Relaxed structures: Cmcm KCuO2(010) on Fm-3m LiF(100)

2 cells of KCuO2(010) on 6 of LiF(100), with [001] along [011]; the film is strained by +3.8% and −2.2% in the plane and −0.5% along its normal. The learned potential PET-MAD placed the film on the substrate, for up to three pairs of terminations. DFT then relaxed up to 6 Å on each side of the interface, with the rest of the substrate held and the rest of the film rigid, and the same atoms of each slab alone.

The interface (16 Cu, 54 F, 16 K, 54 Li and 32 O atoms), relaxed in r2SCAN+rVV10:
172
Lattice="5.6093 0 0 0 8.4139 0 0 0 53.76" pbc="T T F"
F 1.407 1.402 6.823
F 4.212 1.402 6.823
F 1.407 4.207 6.823
F 4.212 4.207 6.823
F 1.407 7.011 6.823
F 4.212 7.011 6.823
Li 0.002 2.803 6.905
Li 2.806 2.803 6.905
Li 0.002 5.607 6.905
Li 2.806 5.607 6.905
Li 0.002 8.412 6.905
Li 2.806 8.412 6.905
F 0.003 -0.001 8.849
F 2.807 -0.001 8.849
Li 1.407 1.404 8.838
Li 4.211 1.404 8.838
F 0.003 2.804 8.849
F 2.807 2.804 8.849
Li 1.407 4.209 8.838
Li 4.211 4.209 8.838
F 0.003 5.609 8.849
F 2.807 5.609 8.849
Li 1.407 7.013 8.838
Li 4.211 7.013 8.838
Li 0 0 10.838
Li 2.805 0 10.838
F 1.402 1.402 10.838
F 4.207 1.402 10.838
Li 0 2.805 10.838
Li 2.805 2.805 10.838
F 1.402 4.207 10.838
F 4.207 4.207 10.838
Li 0 5.609 10.838
Li 2.805 5.609 10.838
F 1.402 7.012 10.838
F 4.207 7.012 10.838
F 0 0 12.821
F 2.805 0 12.821
Li 1.402 1.402 12.821
Li 4.207 1.402 12.821
F 0 2.805 12.821
F 2.805 2.805 12.821
Li 1.402 4.207 12.821
Li 4.207 4.207 12.821
F 0 5.609 12.821
F 2.805 5.609 12.821
Li 1.402 7.012 12.821
Li 4.207 7.012 12.821
Li 0 0 14.805
Li 2.805 0 14.805
F 1.402 1.402 14.805
F 4.207 1.402 14.805
Li 0 2.805 14.805
Li 2.805 2.805 14.805
F 1.402 4.207 14.805
F 4.207 4.207 14.805
Li 0 5.609 14.805
Li 2.805 5.609 14.805
F 1.402 7.012 14.805
F 4.207 7.012 14.805
F 0 0 16.788
F 2.805 0 16.788
Li 1.402 1.402 16.788
Li 4.207 1.402 16.788
F 0 2.805 16.788
F 2.805 2.805 16.788
Li 1.402 4.207 16.788
Li 4.207 4.207 16.788
F 0 5.609 16.788
F 2.805 5.609 16.788
Li 1.402 7.012 16.788
Li 4.207 7.012 16.788
Li 2.804 0.001 18.784
Li 5.608 0.002 18.78
F 1.399 1.398 18.784
F 4.209 1.398 18.784
Li 2.804 2.798 18.776
Li 5.607 2.797 18.775
F 1.397 4.207 18.775
F 4.211 4.207 18.776
Li 2.804 5.615 18.774
Li 5.607 5.616 18.773
F 1.399 7.018 18.782
F 4.21 7.018 18.782
F 2.805 2.801 20.744
F 2.804 5.615 20.734
F -0.001 0.002 20.806
F 2.805 0.002 20.79
Li 1.382 1.391 20.801
Li 4.225 1.392 20.802
F 5.607 2.799 20.78
Li 1.377 4.205 20.752
Li 4.227 4.206 20.757
F 5.607 5.617 20.773
Li 1.381 7.026 20.791
Li 4.225 7.026 20.794
Li 2.792 2.849 22.618
Li 2.793 5.576 22.596
F 1.414 4.213 22.732
Li 2.797 8.407 22.736
F 1.426 1.424 22.826
F 4.188 1.423 22.834
Li 0.006 2.828 22.806
F 4.184 4.213 22.75
Li 0.005 5.592 22.785
F 1.425 6.989 22.812
F 4.187 6.989 22.822
Li 0.006 8.409 22.944
K 2.991 2.005 25.377
K 2.992 6.205 25.354
O 1.635 4.107 26.31
O 4.371 4.107 26.309
O 1.637 8.302 26.285
O 4.372 8.303 26.283
Cu 0.2 8.315 27.434
Cu 0.198 4.117 27.457
Cu 3.003 4.117 27.543
Cu 3.005 8.312 27.519
O 1.565 4.125 28.69
O 4.441 4.125 28.69
O 1.567 8.327 28.667
O 4.442 8.327 28.666
K 0.201 2.015 29.823
K 0.201 6.227 29.826
K 3.005 4.125 30.908
K 3.005 8.332 30.908
O 1.633 2.03 32.047
O 4.38 2.012 32.047
O 1.633 6.237 32.047
O 4.38 6.219 32.047
Cu 0.201 2.021 33.214
Cu 0.201 6.228 33.214
Cu 3.006 2.022 33.279
Cu 3.006 6.229 33.279
O 1.575 2.004 34.445
O 4.438 2.022 34.446
O 1.575 6.211 34.445
O 4.438 6.229 34.446
K 0.2 4.12 35.587
K 0.2 8.328 35.587
K 3.005 2.021 36.676
K 3.005 6.228 36.676
O 1.633 4.133 37.816
O 4.38 4.116 37.816
O 1.633 8.34 37.816
O 4.38 8.323 37.816
Cu 0.201 4.125 38.983
Cu 3.006 4.125 39.048
Cu 0.201 8.332 38.983
Cu 3.006 8.332 39.048
O 1.575 4.108 40.214
O 4.438 4.125 40.215
O 1.575 8.315 40.214
O 4.438 8.332 40.215
K 0.2 2.017 41.356
K 0.2 6.224 41.356
K 3.009 4.118 42.438
K 3.009 8.325 42.438
O 1.638 2.014 43.576
O 4.371 2.013 43.577
O 1.638 6.221 43.576
O 4.371 6.22 43.577
Cu 0.2 2.011 44.723
Cu 0.2 6.218 44.723
Cu 3.005 2.013 44.81
Cu 3.005 6.22 44.81
O 1.567 2.004 45.956
O 4.442 2.003 45.956
O 1.567 6.211 45.956
O 4.442 6.21 45.956
K 0.197 4.11 46.926
K 0.197 8.317 46.926

The strained slab of Cmcm KCuO2(010) alone (16 Cu, 16 K and 32 O atoms), relaxed in r2SCAN+rVV10:
64
Lattice="5.6093 0 0 0 8.4139 0 0 0 35.84" pbc="T T F"
K 3.001 2.024 7.125
K 3.001 6.231 7.125
O 1.637 4.125 8.095
O 4.37 4.127 8.095
O 1.637 8.332 8.095
O 4.37 8.334 8.095
Cu 0.199 4.13 9.241
Cu 0.199 8.337 9.241
Cu 3.004 4.129 9.328
Cu 3.004 8.336 9.328
O 1.566 4.125 10.475
O 4.442 4.125 10.475
O 1.566 8.332 10.475
O 4.442 8.332 10.475
K 0.2 2.025 11.611
K 0.2 6.231 11.611
K 3.004 4.13 12.697
K 3.004 8.337 12.697
O 1.632 2.036 13.836
O 4.379 2.018 13.836
O 1.632 6.243 13.836
O 4.379 6.225 13.836
Cu 0.2 2.027 15.003
Cu 0.2 6.234 15.003
Cu 3.006 2.028 15.068
Cu 3.006 6.235 15.068
O 1.574 2.01 16.234
O 4.437 2.028 16.235
O 1.574 6.217 16.234
O 4.437 6.235 16.235
K 0.199 4.126 17.376
K 0.199 8.333 17.376
K 3.004 2.027 18.466
K 3.004 6.234 18.466
O 1.632 4.139 19.605
O 4.379 4.122 19.605
O 1.632 8.346 19.605
O 4.379 8.329 19.605
Cu 0.2 4.13 20.772
Cu 3.006 4.131 20.837
Cu 0.2 8.337 20.772
Cu 3.006 8.338 20.837
O 1.574 4.114 22.003
O 4.437 4.131 22.004
O 1.574 8.321 22.003
O 4.437 8.338 22.004
K 0.199 2.023 23.145
K 0.199 6.23 23.145
K 3.008 4.123 24.227
K 3.008 8.33 24.227
O 1.637 2.02 25.365
O 4.37 2.019 25.366
O 1.637 6.227 25.365
O 4.37 6.226 25.366
Cu 0.199 2.016 26.512
Cu 0.199 6.223 26.512
Cu 3.004 2.019 26.599
Cu 3.004 6.226 26.599
O 1.566 2.01 27.745
O 4.441 2.009 27.745
O 1.566 6.217 27.745
O 4.441 6.216 27.745
K 0.196 4.116 28.715
K 0.196 8.323 28.715
